Relaxed structures from a DFT study of Ge on Si's site next to Se on Si's site in Si (Fd-3m)

They can include metastable forms, forms that only their symmetry keeps from distorting, and reference structures, such as a clean host or a free molecule. Many lattices were held, and may come from another functional. Learned potentials proposed many of the starting structures, and made any amorphous part.

A supercell with the defect (1 Ge, 1 Se and 214 Si atoms), relaxed in r2SCAN:
216
Lattice="16.3327 0 0 0 0 16.3327 0 -16.3327 0" pbc="T T T"
Si 0.681 -15.651 0.68
Si 6.125 -15.652 0.683
Si 11.567 -15.651 0.682
Si 3.403 -12.931 0.682
Si 8.847 -12.93 0.681
Si 14.291 -12.928 0.681
Si 0.681 -10.206 0.684
Si 6.125 -10.208 0.68
Si 11.569 -10.208 0.68
Si 3.403 -7.487 0.68
Si 8.847 -7.486 0.68
Si 14.291 -7.486 0.682
Si 0.681 -4.764 0.681
Si 6.127 -4.764 0.678
Si 11.569 -4.764 0.681
Si 3.403 -2.042 0.68
Si 8.843 -2.042 0.684
Si 14.291 -2.042 0.681
Si 4.763 -14.291 2.043
Si 10.207 -14.29 2.042
Si 15.652 -14.289 2.039
Si 2.042 -11.57 2.042
Si 7.485 -11.57 2.042
Si 12.929 -11.568 2.042
Si 4.764 -8.848 2.041
Si 10.209 -8.846 2.041
Si 15.653 -8.848 2.038
Si 2.042 -6.128 2.038
Si 7.487 -6.125 2.041
Si 12.931 -6.123 2.042
Si 4.766 -3.404 2.037
Si 10.207 -3.401 2.038
Si 15.652 -3.404 2.04
Si 2.043 -0.68 2.039
Si 7.485 -0.68 2.042
Si 12.928 -0.681 2.039
Si 3.401 -15.655 3.405
Si 8.844 -15.652 3.402
Si 14.287 -15.65 3.398
Si 0.676 -12.931 3.403
Si 6.123 -12.932 3.405
Si 11.567 -12.929 3.403
Si 3.403 -10.21 3.403
Si 8.847 -10.208 3.403
Si 14.291 -10.205 3.4
Si 0.681 -7.497 3.394
Si 6.125 -7.488 3.402
Si 11.57 -7.486 3.403
Si 3.407 -4.769 3.395
Si 8.849 -4.764 3.401
Si 14.293 -4.763 3.405
Si 0.681 -2.043 3.398
Si 6.127 -2.047 3.401
Si 11.562 -2.042 3.398
Si 2.048 -3.41 4.748
Si 2.042 -14.294 4.766
Si 7.484 -14.291 4.764
Si 12.93 -14.29 4.762
Si 4.763 -11.571 4.764
Si 10.207 -11.569 4.763
Si 15.652 -11.563 4.76
Si 2.043 -8.85 4.76
Si 7.486 -8.848 4.763
Si 12.931 -8.846 4.764
Si 4.765 -6.126 4.762
Si 10.209 -6.124 4.763
Si 15.653 -6.137 4.752
Si 7.49 -3.404 4.761
Si 12.925 -3.403 4.759
Si 4.767 -0.68 4.761
Si 10.204 -0.679 4.759
Si 15.648 -0.678 4.751
Si 6.123 -15.655 6.127
Si 0.658 -15.65 6.119
Si 11.559 -15.648 6.117
Si 3.4 -12.933 6.127
Si 8.845 -12.931 6.125
Si 14.287 -12.921 6.117
Si 0.68 -10.207 6.124
Si 6.125 -10.21 6.125
Si 11.568 -10.208 6.124
Si 3.408 -7.494 6.12
Si 8.848 -7.487 6.124
Si 14.293 -7.486 6.125
Si 0.701 -4.791 6.093
Si 6.133 -4.769 6.12
Si 11.569 -4.762 6.126
Si 3.419 -2.069 6.108
Si 8.848 -2.042 6.124
Si 14.278 -2.026 6.103
Si 15.565 -3.511 7.35
Si 2.13 -0.612 7.398
Si 4.761 -14.294 7.485
Si 10.205 -14.288 7.484
Si 15.649 -14.272 7.475
Si 2.042 -11.567 7.485
Si 7.485 -11.57 7.485
Si 12.927 -11.566 7.486
Si 4.767 -8.85 7.484
Si 10.207 -8.848 7.483
Si 15.653 -8.848 7.484
Si 2.05 -6.133 7.477
Si 7.49 -6.128 7.485
Si 12.93 -6.125 7.482
Si 4.78 -3.41 7.48
Si 10.207 -3.402 7.485
Si 7.489 -0.68 7.485
Si 12.919 -0.676 7.472
Si 8.847 -15.651 8.847
Si 14.238 -15.594 8.803
Si 0.679 -12.925 8.848
Si 11.549 -12.913 8.848
Si 3.403 -10.207 8.847
Si 8.843 -10.206 8.846
Si 14.291 -10.208 8.846
Si 0.683 -7.488 8.844
Si 6.133 -7.496 8.846
Si 11.567 -7.488 8.847
Si 3.435 -4.791 8.826
Si 8.847 -4.764 8.847
Se 0.701 -2.074 8.826
Si 6.129 -2.043 8.847
Si 11.567 -2.039 8.846
Si 3.409 -15.65 8.87
Si 6.124 -12.931 8.851
Si 14.285 -4.772 8.854
Si 2.053 -14.272 10.211
Si 7.489 -14.289 10.208
Si 12.908 -14.271 10.208
Si 4.768 -11.563 10.208
Si 10.199 -11.557 10.207
Si 15.651 -11.566 10.209
Si 2.043 -8.848 10.207
Si 7.49 -8.848 10.207
Si 12.93 -8.847 10.206
Si 4.775 -6.137 10.207
Si 10.206 -6.126 10.207
Si 15.654 -6.127 10.206
Si 7.488 -3.404 10.209
Si 12.924 -3.407 10.206
Si 4.776 -0.678 10.212
Si 10.206 -0.679 10.208
Si 2.176 -3.51 10.295
Ge 15.5 -0.498 10.36
Si 11.566 -15.653 11.568
Si 0.724 -15.594 11.622
Si 6.13 -15.65 11.573
Si 3.41 -12.92 11.574
Si 8.847 -12.928 11.569
Si 14.292 -12.931 11.568
Si 0.681 -10.208 11.569
Si 6.127 -10.205 11.569
Si 11.568 -10.206 11.569
Si 3.402 -7.486 11.567
Si 8.846 -7.486 11.569
Si 14.291 -7.486 11.569
Si 0.673 -4.772 11.574
Si 6.122 -4.763 11.567
Si 11.565 -4.768 11.57
Si 14.246 -2.075 11.614
Si 3.424 -2.027 11.582
Si 8.846 -2.042 11.569
Si 4.765 -14.29 12.93
Si 10.207 -14.29 12.929
Si 2.041 -11.566 12.933
Si 7.486 -11.568 12.931
Si 12.931 -11.568 12.929
Si 4.764 -8.846 12.929
Si 10.208 -8.846 12.93
Si 15.653 -8.847 12.93
Si 2.045 -6.125 12.93
Si 7.485 -6.123 12.929
Si 12.931 -6.124 12.929
Si 4.768 -3.403 12.935
Si 10.207 -3.401 12.93
Si 15.654 -3.407 12.936
Si 2.055 -0.676 12.941
Si 7.488 -0.681 12.932
Si 12.913 -0.677 12.947
Si 15.652 -14.271 12.952
Si 8.846 -15.651 14.293
Si 14.293 -15.653 14.294
Si 3.411 -15.648 14.301
Si 0.68 -12.913 14.311
Si 6.125 -12.93 14.294
Si 11.569 -12.931 14.291
Si 3.403 -10.208 14.292
Si 8.847 -10.208 14.291
Si 14.291 -10.206 14.292
Si 0.68 -7.488 14.293
Si 6.124 -7.486 14.291
Si 11.568 -7.486 14.292
Si 3.402 -4.762 14.291
Si 8.846 -4.764 14.291
Si 14.29 -4.768 14.295
Si 0.681 -2.039 14.293
Si 6.129 -2.042 14.298
Si 11.555 -2.041 14.305
Si 2.043 -14.288 15.655
Si 7.486 -14.29 15.653
Si 12.931 -14.29 15.653
Si 4.764 -11.569 15.653
Si 10.209 -11.569 15.651
Si 15.652 -11.557 15.661
Si 2.044 -8.848 15.653
Si 7.486 -8.846 15.651
Si 12.93 -8.846 15.652
Si 4.764 -6.124 15.651
Si 10.208 -6.124 15.652
Si 15.653 -6.126 15.654
Si 2.043 -3.402 15.653
Si 7.49 -3.401 15.653
Si 12.93 -3.401 15.653
Si 4.768 -0.679 15.657
Si 10.199 -0.676 15.661
Si 15.652 -0.679 15.655
